Relaxed point defects in Al2BeSiN4 (Pmn21)

Each is one defect in a periodic cell, named by the atoms that it adds and removes. Nearby atoms may have rearranged, and its site needn't be the most stable one. Unless it was free, the lattice is the bulk crystal's, which may come from another functional.

N in place of one Be atom (Al32Be15N65Si16, charge -2, atomic moments summing to 0.7 μB), loosely relaxed in r2SCAN:
128
Lattice="-5.999 0 9.6468 5.999 0 9.6468 -5.999 10.3764 0" pbc="T T T"
N -3.011 4.381 1.741
N -5.999 9.614 1.78
N -1.456 1.676 1.882
N -4.537 6.87 1.872
Si 0 0.85 2.417
Al -1.537 3.476 2.387
Be -2.979 6.014 2.43
Al -4.507 8.689 2.38
N -5.999 6.003 4.127
N -2.994 0.774 4.218
N 0 0.811 4.169
N -2.978 5.942 4.171
N -4.456 3.513 4.281
N -1.537 3.502 4.283
N -7.535 8.712 4.258
N -4.464 8.713 4.258
Al -4.473 6.894 4.72
Al -1.498 1.696 4.825
Al 1.498 1.696 4.825
Si -2.994 4.336 4.823
Al -1.52 6.9 4.834
Be -0.001 4.367 4.856
Be -5.999 9.527 4.855
Si -3.021 9.526 4.854
N -7.538 6.833 6.543
N -4.459 6.833 6.543
N -5.999 4.426 6.613
N -2.985 4.353 6.559
N 0 4.41 6.62
N -8.96 9.53 6.6
N -3.039 9.53 6.6
N -5.999 9.554 6.641
N -4.544 1.667 6.691
N -1.448 1.66 6.713
N 1.449 1.66 6.714
N -1.459 6.862 6.72
Si -5.999 6.117 7.078
Al -1.495 3.474 7.241
Al 1.495 3.474 7.241
Be -3.025 6.002 7.222
Si 0 6.034 7.244
Al -1.512 8.677 7.234
Be -2.988 0.797 7.265
Si 0 0.8 7.254
Be 2.989 0.797 7.265
Al -4.502 3.493 7.253
Al -7.457 8.558 7.318
Al -4.542 8.558 7.318
N -5.999 6.745 8.582
N -5.999 0.805 8.983
N -2.997 0.751 9.029
N 0 0.79 9
N 2.997 0.752 9.029
N -8.981 5.936 9.022
N -3.017 5.936 9.021
N 0.001 6.013 8.991
N -4.267 3.39 9.054
N -1.474 3.515 9.127
N 1.474 3.516 9.128
N -10.47 8.699 9.128
N -1.528 8.698 9.128
N -7.588 8.682 9.2
N -4.41 8.683 9.2
Al -4.488 1.693 9.62
Al -1.504 1.691 9.624
Al 1.504 1.692 9.624
Al 4.489 1.694 9.62
Si -2.98 4.306 9.626
Si 2.981 4.306 9.627
Al -1.529 6.882 9.619
Al 1.53 6.883 9.619
Be 0 4.35 9.651
Al -7.405 6.732 9.699
Al -4.592 6.732 9.698
Si -9.002 9.523 9.665
Be -5.999 9.499 9.68
Si -2.996 9.523 9.665
Be 0 9.548 9.651
N -5.998 5.196 10.309
N -2.989 4.381 11.388
N 0 4.42 11.43
N -9.016 9.588 11.418
N -2.983 9.588 11.418
N -4.542 1.675 11.529
N -1.459 1.681 11.527
N 1.459 1.681 11.527
N -1.462 6.871 11.519
N -5.999 9.611 11.467
N -5.999 4.448 11.581
N -7.477 6.907 11.622
N -4.522 6.906 11.622
Al -4.462 3.476 12.034
Al -1.493 3.494 12.036
Al 1.492 3.494 12.036
Si 0 6.038 12.034
Al -1.492 8.69 12.027
Be -3.009 0.826 12.084
Be 3.01 0.826 12.083
Si 0 0.855 12.065
Be -3.021 6.013 12.076
Al -7.514 8.711 12.061
Al -4.484 8.711 12.061
Si -6 6.126 12.152
N 0 0.823 13.811
N -3.021 5.942 13.817
N -3.005 0.774 13.865
N -4.463 3.503 13.931
N -1.544 3.513 13.928
N -5.999 6.028 13.883
N -7.55 8.715 13.966
N -4.449 8.715 13.966
Al -1.526 6.893 14.367
Al -1.503 1.702 14.462
Al 1.503 1.702 14.462
Si -3.005 4.336 14.47
Be 0 4.363 14.486
Al -4.48 6.901 14.481
Si -2.978 9.526 14.5
Be -5.999 9.558 14.505
N -3.014 4.353 16.206
N -1.455 1.667 16.338
N -5.999 9.597 16.272
N -4.539 6.862 16.367
Si 0 0.85 16.882
Al -1.497 3.493 16.9
Be -2.974 6.001 16.87
Al -4.488 8.677 16.881
N -1.73 3.391 18.701

N in place of one Be atom (Al32Be15N65Si16, charge -4, atomic moments summing to 0.7 μB), loosely relaxed in r2SCAN:
128
Lattice="-5.999 0 9.6468 5.999 0 9.6468 -5.999 10.3764 0" pbc="T T T"
N -3.01 4.371 1.739
N -5.999 9.605 1.79
N -1.467 1.64 1.886
N -4.544 6.87 1.875
Si 0 0.843 2.428
Al -1.547 3.44 2.394
Be -2.955 6.019 2.424
Al -4.505 8.682 2.388
N -5.999 5.997 4.122
N -2.997 0.76 4.243
N 0 0.809 4.182
Be -0.001 4.379 4.208
N -2.98 5.919 4.166
N -1.628 3.44 4.299
N -4.487 3.509 4.295
N -7.533 8.708 4.262
N -4.465 8.708 4.262
Al -4.459 6.882 4.694
Si -3.01 4.322 4.835
Al -1.488 6.875 4.784
Al -1.504 1.686 4.853
Al 1.504 1.686 4.853
Be -5.999 9.521 4.869
Si -3.024 9.513 4.881
N -7.561 6.81 6.502
N -4.437 6.81 6.502
N -2.997 4.345 6.57
N -5.999 4.428 6.646
N -8.938 9.509 6.627
N -3.06 9.509 6.627
N -5.999 9.559 6.642
N -1.451 1.649 6.74
N 1.452 1.649 6.74
N -4.546 1.66 6.704
N 0 4.402 6.703
N -1.457 6.854 6.701
Si -5.999 6.131 7.029
Al -1.48 3.486 7.236
Al 1.48 3.486 7.237
Be -3.01 5.996 7.204
Si 0 6.012 7.235
Al -1.52 8.656 7.232
Be -2.974 0.779 7.284
Si 0 0.795 7.271
Be 2.974 0.779 7.284
Al -4.498 3.489 7.274
Al -7.399 8.502 7.368
Al -4.598 8.502 7.367
N -5.999 7.039 8.412
N -5.999 0.803 8.993
N -3.001 0.76 9.044
N 0 0.806 9.02
N 3 0.76 9.044
N -8.97 5.951 9.004
N -3.028 5.951 9.003
N 0 6.037 9.003
N -4.258 3.374 9.063
N -1.484 3.522 9.14
N 1.484 3.522 9.14
N -10.468 8.706 9.136
N -1.53 8.706 9.136
N -7.598 8.734 9.231
N -4.4 8.735 9.231
Al -4.491 1.693 9.634
Al -1.51 1.707 9.638
Al 1.51 1.707 9.638
Al 4.491 1.693 9.634
Si -2.994 4.32 9.628
Si 2.994 4.321 9.628
Be 0 4.357 9.636
Al -1.536 6.883 9.62
Al 1.536 6.884 9.62
Al -7.384 6.793 9.678
Al -4.614 6.793 9.677
Si -9.013 9.541 9.69
Be -5.999 9.526 9.714
Si -2.985 9.541 9.69
Be -0.001 9.541 9.657
N -5.998 5.571 10.102
N -2.99 4.372 11.386
N 0 4.418 11.433
N -9.024 9.598 11.44
N -2.975 9.598 11.44
N -4.532 1.64 11.533
N -1.46 1.681 11.546
N 1.46 1.681 11.546
N -1.455 6.87 11.522
N -5.999 9.609 11.494
N -7.565 6.936 11.619
N -4.433 6.936 11.618
Si -5.999 6.035 11.858
Al -4.452 3.44 12.041
Al -1.494 3.5 12.043
Al 1.494 3.5 12.043
N -5.999 4.299 12.04
Si 0 6.037 12.028
Al -1.494 8.683 12.034
Be -3.02 0.815 12.105
Be 3.02 0.815 12.105
Si 0 0.851 12.08
Be -3.044 6.019 12.07
Al -7.523 8.694 12.081
Al -4.476 8.694 12.081
N 0 0.819 13.826
N -3.019 5.919 13.812
N -5.999 6.097 13.764
N -3.002 0.76 13.89
N -4.372 3.441 13.946
N -1.512 3.509 13.941
N -7.555 8.722 13.988
N -4.443 8.723 13.988
Al -1.54 6.882 14.34
Al -4.512 6.875 14.431
Al -1.504 1.698 14.475
Al 1.504 1.698 14.475
Si -2.989 4.322 14.482
Be 0 4.351 14.486
Be -5.999 9.544 14.516
Si -2.974 9.513 14.528
N -3.002 4.345 16.217
N -4.541 6.854 16.347
N -5.999 9.588 16.286
N -1.453 1.659 16.351
Si 0 0.838 16.893
Al -1.501 3.489 16.92
Be -2.988 5.995 16.851
Al -4.479 8.656 16.878
N -1.741 3.374 18.709

N in place of one Al atom (Al31Be16N65Si16, charge +2), loosely relaxed in r2SCAN:
128
Lattice="-5.999 0 9.6468 5.999 0 9.6468 -5.999 10.3764 0" pbc="T T T"
N -3.01 4.385 1.752
N -6.005 9.581 1.774
N -1.463 1.694 1.851
N -4.555 6.866 1.889
Si -0.036 0.828 2.32
Al -1.519 3.501 2.412
Be -3.011 6.019 2.435
Al -4.512 8.662 2.43
N 0.049 0.853 4.064
N -2.975 0.771 4.179
N -6.005 6.003 4.173
N -3.002 5.964 4.212
N -4.46 3.52 4.287
N -1.545 3.515 4.295
N -7.534 8.703 4.297
N -4.458 8.702 4.307
Al -1.479 1.701 4.778
Al 1.518 1.707 4.812
Si -3.006 4.344 4.83
Be -0.009 4.367 4.821
Al -4.501 6.884 4.824
Al -1.508 6.89 4.825
Be -5.983 9.544 4.819
Si -2.996 9.534 4.829
N -4.49 1.674 6.634
N -5.977 4.41 6.649
N -3.006 4.358 6.589
N 0.004 4.418 6.596
N -9.007 9.587 6.582
N -5.996 9.615 6.599
N -2.993 9.578 6.576
N -1.465 1.668 6.694
N 1.46 1.679 6.703
N -7.461 6.874 6.721
N -4.543 6.864 6.72
N -1.468 6.868 6.722
Si -0.001 0.849 7.234
Be -3.032 0.867 7.156
Al -4.492 3.437 7.2
Al -1.484 3.487 7.204
Al 1.493 3.494 7.225
Si -6.001 6.041 7.248
Be -3.018 5.991 7.248
Si -0.005 6.035 7.236
Al -7.502 8.7 7.209
Al -4.498 8.682 7.217
Al -1.493 8.687 7.224
Be 3.018 0.82 7.263
N -0.03 0.824 8.989
N 3.055 0.785 9.031
N -3.054 5.864 9.027
N -9.019 5.982 9.024
N -6.024 6.003 9.004
N -0.015 5.993 8.985
N -3.232 0.921 9.13
N -5.736 1.02 9.07
N -1.505 3.497 9.104
N 1.536 3.514 9.116
N -7.562 3.555 9.112
N -10.493 8.704 9.123
N -4.451 8.699 9.115
N -1.525 8.709 9.121
N -7.605 8.791 9.109
N -4.408 3.173 9.162
N -4.481 1.704 9.624
Al 1.511 1.703 9.632
Al 4.533 1.773 9.632
Al -7.536 6.935 9.629
Al -4.509 6.876 9.645
Al -1.528 6.856 9.624
Al 1.476 6.879 9.646
Al -1.516 1.729 9.659
Si -2.943 4.258 9.684
Be -6.19 4.426 9.716
Be 0.009 4.359 9.665
Si 2.97 4.366 9.654
Si -9.087 9.54 9.696
Si -2.991 9.533 9.656
Be 0.036 9.465 9.705
Be -6.009 9.571 9.673
N -4.544 1.687 11.211
N -2.986 4.347 11.402
N -6.027 4.429 11.422
N -0.009 4.412 11.44
N -9.015 9.566 11.422
N -6.003 9.602 11.437
N -3.001 9.561 11.4
N -1.456 1.668 11.532
N 1.461 1.677 11.527
N -7.469 6.881 11.52
N -4.543 6.862 11.532
N -1.475 6.853 11.52
Al -4.517 3.512 11.976
Al 1.492 3.497 12.042
Be -2.905 0.795 12.054
Si 0.011 0.84 12.062
Be 2.995 0.818 12.059
Al -1.483 3.479 12.08
Be -3.001 6.018 12.077
Si -0.013 6.03 12.069
Si -6.012 6.055 12.064
Al -7.493 8.677 12.061
Al -4.504 8.675 12.051
Al -1.514 8.658 12.05
N -2.992 0.783 13.826
N 0.006 0.813 13.81
N -6.008 6.006 13.807
N -3.002 5.958 13.845
N -4.452 3.489 13.873
N -1.531 3.504 13.964
N -7.533 8.708 13.954
N -4.459 8.705 13.951
Al 1.523 1.705 14.396
Al -1.485 1.695 14.479
Si -3.003 4.337 14.456
Be 0.011 4.363 14.492
Al -4.5 6.885 14.457
Al -1.506 6.885 14.469
Si -2.996 9.535 14.468
Be -5.992 9.56 14.488
N -3.009 4.368 16.207
N -5.985 9.636 16.316
N -1.406 1.68 16.403
N -4.546 6.869 16.352
Si 0.093 0.891 16.858
Al -1.5 3.511 16.865
Be -3.013 6.019 16.893
Al -4.498 8.67 16.866

N in place of one Al atom (Al31Be16N65Si16, charge -2), loosely relaxed in r2SCAN:
128
Lattice="-5.999 0 9.6468 5.999 0 9.6468 -5.999 10.3764 0" pbc="T T T"
N -2.997 4.363 1.749
N -5.999 9.604 1.793
N -1.461 1.667 1.884
N -4.534 6.862 1.888
Si 0.013 0.851 2.423
Al -1.486 3.47 2.388
Be -2.998 6.003 2.425
Al -4.506 8.691 2.397
N -3.016 0.76 4.185
N -0.053 0.768 4.193
N -5.995 6 4.171
N -3.001 5.95 4.206
N -4.462 3.502 4.285
N -1.544 3.509 4.282
N -7.546 8.685 4.274
N -4.459 8.692 4.298
Al 1.482 1.695 4.717
Al -1.519 1.689 4.804
Si -3.002 4.327 4.825
Be 0.01 4.37 4.846
Al -4.493 6.886 4.817
Al -1.504 6.886 4.811
Si -2.998 9.52 4.841
Be -6.022 9.549 4.853
N -9.006 9.522 6.535
N -5.991 4.401 6.62
N -3.011 4.356 6.575
N 0.001 4.423 6.611
N -3.004 9.54 6.587
N -6.014 9.599 6.631
N -4.558 1.649 6.674
N -1.462 1.694 6.671
N 1.445 1.672 6.671
N -7.448 6.858 6.711
N -4.542 6.858 6.71
N -1.457 6.858 6.701
Be -3.016 0.802 7.223
Be 2.993 0.829 7.247
Si -0.022 0.862 7.241
Al -4.507 3.424 7.214
Al -1.492 3.485 7.217
Al 1.497 3.472 7.201
Si -5.994 6.02 7.243
Si 0.003 6.037 7.241
Al -7.512 8.68 7.244
Al -4.515 8.676 7.234
Al -1.49 8.681 7.244
Be -2.996 5.999 7.263
N -2.891 0.672 8.854
N -0.045 0.849 8.99
N 2.963 0.774 9.028
N -8.997 5.946 9.03
N -5.992 5.973 8.991
N -2.991 5.956 9.032
N 0.009 6.007 8.988
N -7.536 3.498 9.125
N -4.414 3.542 9.106
N 1.541 3.512 9.106
N -1.492 3.55 9.098
N -10.465 8.674 9.108
N -7.552 8.667 9.128
N -4.482 8.694 9.121
N -1.586 8.657 9.121
Al -1.666 1.741 9.645
Al 1.469 1.696 9.625
Al 4.541 1.656 9.621
Si 3.002 4.322 9.644
Be 0.004 4.358 9.645
Al -7.5 6.874 9.634
Al -4.489 6.877 9.63
Al -1.503 6.879 9.638
Al 1.509 6.889 9.637
Si -3.011 9.529 9.639
Si -9.034 9.558 9.625
Be -6.042 9.576 9.648
Be -6.026 4.328 9.668
Si -2.953 4.323 9.677
Be 0.024 9.601 9.654
N -3.965 2.282 9.776
N -5.986 4.409 11.435
N -2.984 4.409 11.424
N 0.003 4.417 11.442
N -9.014 9.576 11.384
N -6.016 9.608 11.426
N -3.009 9.557 11.392
N -1.477 1.686 11.539
N 1.447 1.675 11.522
N -7.458 6.856 11.527
N -4.544 6.864 11.523
N -1.449 6.864 11.533
N -4.519 1.694 11.873
Si -0.023 0.854 12.044
Al 1.496 3.479 12.04
Al -7.517 8.684 12.024
Al -4.517 8.68 12.023
Al -1.493 8.683 12.027
Be -3.034 0.847 12.099
Be 3 0.823 12.059
Al -4.479 3.486 12.07
Al -1.5 3.486 12.058
Si -5.997 6.031 12.058
Be -2.987 6.018 12.08
Si 0.005 6.036 12.067
N -0.01 0.809 13.79
N -6 6.005 13.806
N -2.978 0.75 13.888
N -1.541 3.515 13.949
N -2.991 5.969 13.86
N -7.552 8.684 13.922
N -4.466 8.69 13.908
N -4.46 3.56 13.982
Si -3.007 9.512 14.45
Al -1.501 1.691 14.471
Al 1.486 1.679 14.452
Si -2.996 4.35 14.492
Be 0.001 4.353 14.49
Al -4.496 6.891 14.454
Al -1.498 6.892 14.465
Be -6.006 9.545 14.475
N -2.986 4.373 16.239
N -6.003 9.579 16.216
N -1.465 1.678 16.34
N -4.539 6.859 16.345
Si -0.008 0.816 16.935
Al -1.49 3.465 16.88
Be -2.997 6.005 16.904
Al -4.513 8.681 16.867
N -0.134 0.681 18.583

N in place of one Al atom (Al31Be16N65Si16, charge -4), loosely relaxed in r2SCAN:
128
Lattice="-5.999 0 9.6468 5.999 0 9.6468 -5.999 10.3764 0" pbc="T T T"
N -2.983 4.343 1.742
N -6.002 9.582 1.801
N -1.455 1.647 1.885
N -4.516 6.851 1.891
Al -1.453 3.457 2.374
Be -2.982 5.987 2.425
Al -4.5 8.682 2.403
Si -0.014 0.8 2.493
N -2.993 5.944 4.198
N -5.991 6.006 4.17
N -0.143 0.707 4.253
N -4.454 3.501 4.276
N -1.542 3.494 4.264
N -7.564 8.671 4.268
N -4.45 8.682 4.304
Al 1.465 1.681 4.528
Al -1.55 1.686 4.828
Si -2.988 4.32 4.813
Be 0.062 4.345 4.814
Al -4.484 6.88 4.819
Al -1.489 6.865 4.809
Be -6.061 9.539 4.892
Si -2.987 9.503 4.859
N -2.995 4.364 6.548
N -9.015 9.496 6.511
N 1.437 1.652 6.641
N -5.993 4.418 6.597
N 0.008 4.421 6.593
N -3.004 9.52 6.602
N -6.03 9.585 6.649
N -4.559 1.657 6.659
N -1.479 1.702 6.68
N -7.451 6.864 6.711
N -4.538 6.859 6.707
N -1.447 6.856 6.7
Be -3.005 0.775 7.237
Be 2.965 0.835 7.231
Al -4.497 3.439 7.203
Al 1.499 3.445 7.16
Al -1.487 3.493 7.224
Si -5.995 6.029 7.239
Si 0.009 6.027 7.237
Al -4.525 8.675 7.245
Al -1.485 8.676 7.249
Si -0.032 0.864 7.255
Be -2.991 5.991 7.281
Al -7.527 8.687 7.278
N -2.872 0.541 8.805
N -0.067 0.842 8.99
N 2.967 0.779 9.03
N -4.533 3.726 9.005
N -8.996 5.931 9.03
N -6.001 6.011 8.976
N -2.972 5.981 9.039
N 0.014 6.008 8.983
N -7.547 3.495 9.111
N 1.54 3.507 9.085
N -1.478 3.598 9.076
N -10.465 8.642 9.121
N -4.473 8.695 9.126
N -1.571 8.67 9.123
N -7.534 8.606 9.156
Al 1.434 1.691 9.602
Al 4.554 1.659 9.62
Be -0.005 4.345 9.622
Si 2.997 4.304 9.633
Be -5.996 4.362 9.624
Al -4.481 6.873 9.629
Al -1.494 6.884 9.644
Al 1.512 6.869 9.641
Si -9.006 9.517 9.621
Si -3.009 9.532 9.635
Be -6.071 9.597 9.643
Al -1.992 1.84 9.656
Si -2.986 4.318 9.721
Al -7.496 6.843 9.652
Be 0.049 9.609 9.665
N -3.823 2.776 10.004
N -5.965 4.386 11.401
N 0.026 4.422 11.439
N -9.001 9.538 11.391
N -6.033 9.617 11.425
N -3.011 9.557 11.392
N -1.533 1.71 11.538
N 1.425 1.677 11.508
N -2.905 4.548 11.495
N -7.445 6.821 11.542
N -4.546 6.878 11.523
N -1.416 6.89 11.534
Al -4.39 3.344 11.751
Si -0.064 0.873 12.019
Al 1.504 3.474 12.032
Al -7.509 8.655 12.028
Al -4.532 8.689 12.012
Al -1.496 8.681 12.031
Be 2.987 0.823 12.055
N -4.527 1.562 12.15
Al -1.493 3.523 12.067
Si -5.964 5.99 12.053
Si 0.016 6.037 12.065
Be -2.961 6.059 12.123
Be -3.031 0.792 12.15
N -0.021 0.815 13.775
N 2.96 0.754 13.824
N -5.988 5.992 13.801
N -2.928 0.716 13.932
N -4.454 3.566 13.943
N -2.987 5.99 13.886
N -7.542 8.662 13.931
N -4.484 8.69 13.898
N -1.528 3.52 13.96
Al 1.474 1.678 14.442
Si -3.019 9.503 14.44
Al -1.497 1.698 14.486
Si -3.017 4.342 14.463
Be -0.007 4.36 14.49
Al -4.498 6.892 14.456
Al -1.496 6.893 14.478
Be -6.011 9.546 14.471
N -2.985 4.372 16.228
N -6 9.589 16.229
N -4.54 6.862 16.345
N -1.452 1.681 16.354
Si 0.011 0.832 16.95
Al -1.484 3.474 16.871
Be -2.994 5.995 16.897
Al -4.511 8.682 16.882
N -0.089 0.704 18.606

N in place of one Al atom (Al31Be16N65Si16, charge +1, atomic moments summing to 0.7 μB), loosely relaxed in r2SCAN:
128
Lattice="-5.999 0 9.6468 5.999 0 9.6468 -5.999 10.3764 0" pbc="T T T"
N -2.999 4.379 1.757
N -6 9.603 1.792
N -1.427 1.68 1.874
N -4.552 6.872 1.89
Si 0.019 0.845 2.439
Al -1.499 3.485 2.409
Be -3.003 6.022 2.431
Al -4.508 8.679 2.43
N -2.985 0.766 4.165
N -0.015 0.792 4.194
N -6.006 6.007 4.168
N -3 5.966 4.204
N -4.459 3.527 4.273
N -1.541 3.509 4.294
N -7.543 8.69 4.296
N -4.456 8.699 4.313
Al -1.505 1.695 4.807
Al 1.5 1.699 4.792
Si -2.996 4.345 4.815
Be 0.005 4.368 4.844
Al -4.499 6.886 4.82
Al -1.506 6.891 4.822
Si -2.994 9.531 4.84
Be -6.003 9.549 4.855
N -4.495 1.674 6.578
N -5.988 4.416 6.625
N -2.998 4.37 6.567
N -0.001 4.418 6.615
N -9.011 9.578 6.562
N -5.999 9.604 6.627
N -2.994 9.563 6.588
N -1.471 1.673 6.706
N 1.462 1.673 6.711
N -7.461 6.875 6.723
N -4.543 6.862 6.718
N -1.468 6.871 6.722
Be -3.03 0.86 7.143
Al -4.492 3.444 7.133
Si -0.002 0.851 7.237
Al -1.492 3.488 7.212
Al 1.496 3.488 7.219
Si -6.002 6.037 7.242
Be -3.018 5.991 7.245
Si -0.005 6.035 7.237
Al -7.511 8.7 7.212
Al -4.498 8.678 7.227
Al -1.49 8.688 7.228
Be 3.022 0.822 7.254
N -0.026 0.826 8.994
N 3.08 0.792 9.035
N -3.223 0.921 9.001
N -5.701 1.048 8.964
N -4.381 3.167 9.046
N -3.052 5.864 9.025
N -9.014 5.98 9.03
N -6.022 6 8.998
N -0.011 5.998 8.986
N -7.548 3.545 9.12
N -1.51 3.505 9.109
N 1.543 3.518 9.116
N -10.499 8.706 9.112
N -4.442 8.697 9.121
N -1.51 8.706 9.125
N -7.614 8.788 9.107
N -4.448 1.706 9.359
Al -1.536 1.725 9.641
Al 1.524 1.703 9.624
Al 4.596 1.753 9.649
Al -7.533 6.937 9.632
Al -4.505 6.872 9.646
Al -1.528 6.851 9.629
Al 1.48 6.885 9.648
Si -2.976 4.241 9.67
Be -6.165 4.411 9.713
Be 0.004 4.358 9.663
Si 2.982 4.36 9.658
Si -2.977 9.537 9.652
Be 0.046 9.475 9.718
Si -9.099 9.568 9.673
Be -6.014 9.575 9.667
N -3.013 4.339 11.396
N -6.006 4.42 11.426
N -0.014 4.415 11.437
N -9.022 9.581 11.4
N -6.006 9.605 11.426
N -2.999 9.56 11.394
N -1.47 1.672 11.517
N 1.458 1.677 11.519
N -7.463 6.884 11.521
N -4.542 6.863 11.531
N -1.477 6.855 11.522
N -4.508 1.665 11.729
Si -0.009 0.848 12.044
Al 1.49 3.496 12.028
Al -7.508 8.693 12.049
Al -4.506 8.679 12.039
Al -1.504 8.67 12.049
Be -3.024 0.845 12.101
Be 3.02 0.819 12.05
Al -4.516 3.474 12.061
Al -1.501 3.476 12.063
Si -6.007 6.046 12.063
Be -3.009 6.007 12.074
Si -0.012 6.034 12.064
N -0.006 0.816 13.791
N -6.008 6.007 13.808
N -2.984 0.771 13.884
N -3 5.958 13.851
N -7.538 8.702 13.946
N -4.465 8.702 13.937
N -4.468 3.529 13.962
N -1.545 3.512 13.954
Al 1.516 1.703 14.357
Al -1.496 1.699 14.467
Si -3.007 4.344 14.486
Be -0.003 4.368 14.476
Al -4.501 6.886 14.453
Al -1.508 6.886 14.469
Si -3.001 9.531 14.452
Be -6.002 9.556 14.469
N -2.995 4.376 16.235
N -5.994 9.63 16.28
N -1.416 1.683 16.374
N -4.546 6.87 16.353
Si 0.083 0.892 16.808
Al -1.491 3.5 16.873
Be -3.008 6.018 16.902
Al -4.506 8.678 16.855

N in place of one Al atom (Al31Be16N65Si16, charge -1, atomic moments summing to 0.7 μB), loosely relaxed in r2SCAN:
128
Lattice="-5.999 0 9.6468 5.999 0 9.6468 -5.999 10.3764 0" pbc="T T T"
N -2.997 4.373 1.754
N -6.021 9.599 1.801
N -1.471 1.664 1.887
N -4.543 6.875 1.89
Si -0.002 0.844 2.442
Al -1.498 3.461 2.399
Be -3.007 6.016 2.427
Al -4.525 8.698 2.412
N -3.02 0.759 4.184
N -0.076 0.756 4.213
N -5.998 5.998 4.178
N -3.003 5.956 4.201
N -4.458 3.504 4.291
N -1.541 3.506 4.286
N -7.561 8.678 4.291
N -4.464 8.693 4.305
Al 1.471 1.694 4.683
Al -1.53 1.688 4.81
Si -2.996 4.334 4.818
Be 0.016 4.37 4.838
Al -4.496 6.887 4.82
Al -1.508 6.889 4.812
Si -3.005 9.523 4.847
Be -6.031 9.547 4.86
N -4.569 1.625 6.638
N -2.995 4.359 6.563
N 0.011 4.429 6.603
N -3.013 9.541 6.591
N -9.018 9.555 6.557
N -6.017 9.598 6.632
N -1.485 1.688 6.693
N 1.435 1.677 6.662
N -5.971 4.387 6.652
N -7.451 6.858 6.722
N -4.544 6.852 6.718
N -1.464 6.854 6.704
Be -3.065 0.844 7.164
Be 2.987 0.828 7.243
Si -0.018 0.86 7.225
Al -4.471 3.388 7.176
Al -1.474 3.495 7.212
Al 1.501 3.474 7.197
Si -5.995 6.016 7.247
Be -3.001 5.99 7.246
Si 0.004 6.04 7.238
Al -7.52 8.688 7.22
Al -4.519 8.673 7.233
Al -1.504 8.675 7.242
N -3.069 0.855 8.905
N -0.039 0.842 8.984
N 2.971 0.773 9.028
N -4.123 3.209 9.017
N -3.015 5.914 9.023
N -9.006 5.97 9.034
N -6.016 5.983 9.005
N 0.007 6.023 8.987
N -7.546 3.513 9.131
N 1.552 3.515 9.104
N -1.401 3.567 9.102
N -10.48 8.708 9.106
N -4.494 8.687 9.124
N -1.597 8.658 9.12
N -7.604 8.764 9.109
Al 1.487 1.701 9.628
Al 4.547 1.66 9.63
N -3.547 2.05 9.638
Al -7.529 6.936 9.625
Al -4.496 6.87 9.639
Al -1.513 6.875 9.635
Al 1.496 6.91 9.642
Si -3.021 9.527 9.643
Al -1.537 1.77 9.672
Si -2.878 4.308 9.66
Si 2.988 4.342 9.651
Be -6.215 4.423 9.734
Be 0.042 4.373 9.651
Si -9.086 9.593 9.655
Be -6.033 9.583 9.655
Be -0.003 9.612 9.661
N -6.003 4.415 11.423
N -2.985 4.364 11.396
N 0.009 4.42 11.449
N -9.03 9.597 11.391
N -6.017 9.606 11.426
N -3.017 9.552 11.394
N -1.453 1.681 11.547
N 1.45 1.676 11.525
N -7.462 6.879 11.515
N -4.541 6.856 11.525
N -1.463 6.851 11.531
N -4.543 1.667 11.874
Al -4.496 3.461 12.043
Al 1.499 3.483 12.045
Al -7.524 8.698 12.035
Al -4.52 8.675 12.032
Al -1.509 8.672 12.038
Si -0.011 0.847 12.057
Be 3.001 0.82 12.058
Be -3.056 0.857 12.119
Al -1.489 3.481 12.071
Si -6.005 6.043 12.058
Be -2.993 6.002 12.077
Si 0.001 6.036 12.071
N -0.017 0.8 13.796
N -6.008 6.009 13.801
N -2.978 0.751 13.892
N -2.994 5.961 13.854
N -7.56 8.688 13.926
N -4.473 8.69 13.921
N -1.537 3.512 13.958
N -4.463 3.562 13.962
Al 1.48 1.675 14.425
Al -1.505 1.688 14.479
Si -3 4.344 14.489
Be 0.006 4.35 14.497
Al -4.499 6.886 14.45
Al -1.504 6.884 14.469
Be -6.017 9.543 14.482
Si -3.016 9.518 14.455
N -2.983 4.376 16.238
N -6.019 9.58 16.227
N -4.537 6.865 16.344
N -1.47 1.677 16.351
Si -0.017 0.816 16.934
Al -1.49 3.465 16.88
Be -3.005 6.009 16.905
Al -4.528 8.683 16.86
N -0.088 0.718 18.6
